Relaxed point defects in CoSi (P213)

Each is one defect in a periodic cell, named by the atoms that it adds and removes. Nearby atoms may have rearranged, and its site needn't be the most stable one. Unless it was free, the lattice is the bulk crystal's, which may come from another functional.

S in place of one Si atom (Co36SSi35), relaxed in r2SCAN:
72
Lattice="0 -4.383 -8.766 -8.766 0 4.383 -4.383 8.766 0" pbc="T T T"
Si -2.599 -2.601 -6.986
Co -4.834 2.651 -7.033
Si -4.805 -3.966 -6.16
Si -4.786 0.417 -6.174
Co -7.025 -0.452 -6.13
Co -2.642 -0.459 -6.119
Co -7.047 3.925 -6.121
Si -4.848 4.762 -6.141
Co -6.113 1.758 -4.854
Co -6.138 -2.635 -4.807
Co -1.751 -2.642 -4.829
Si -8.391 -1.758 -4.846
Si -3.98 -1.78 -4.79
Co -10.5 1.723 -4.843
Si -8.354 2.593 -4.798
Si -3.958 2.615 -4.804
Si -10.542 -0.421 -3.964
Si -6.134 -0.352 -4.016
Si -1.789 -0.404 -3.964
Si -10.524 3.919 -4.007
Si -6.169 3.973 -3.969
Co -8.271 -3.888 -3.889
Co -8.303 0.445 -3.929
Co -3.928 0.463 -3.934
Co -8.32 4.838 -3.92
Co -3.928 4.847 -3.935
Co -4.834 2.645 -2.653
S -6.959 -2.576 -2.576
Co -9.192 -1.756 -2.634
Co -4.883 -1.755 -2.641
Si -11.368 1.786 -2.602
Si -6.978 1.778 -2.61
Si -2.604 1.782 -2.604
Co -9.212 2.631 -2.643
Si -6.987 6.159 -2.595
Co -4.849 7.036 -2.619
Co -7.025 -0.501 -1.756
Si -9.174 0.401 -1.781
Si -4.788 0.414 -1.784
Co -11.399 3.961 -1.758
Si -9.119 4.75 -1.753
Si -4.788 4.793 -1.776
Co -2.658 -0.459 -1.737
Co -7.006 3.916 -1.732
Co -2.646 3.927 -1.737
Co -10.503 1.739 -0.462
Co -6.121 1.722 -0.462
Co -1.74 1.736 -0.453
Co -10.523 6.124 -0.5
Co -6.121 6.122 -0.452
Si -8.399 -1.752 -0.351
Si -8.347 2.591 -0.411
Si -3.975 2.602 -0.409
Si -8.355 6.985 -0.404
Si -3.971 6.992 -0.401
Si -6.167 -0.407 0.412
Si -10.55 3.977 0.402
Si -6.155 3.97 0.413
Si -6.16 8.361 0.409
Co -8.315 0.454 0.462
Co -3.932 0.456 0.457
Co -8.307 4.834 0.452
Co -3.922 4.837 0.455
Co -9.229 2.646 1.723
Co -4.841 2.642 1.744
Co -9.235 7.025 1.724
Si -6.983 1.778 1.787
Si -11.377 6.161 1.786
Si -6.987 6.169 1.772
Si -9.175 0.415 2.617
Si -9.178 4.794 2.591
Co -11.414 8.311 2.644
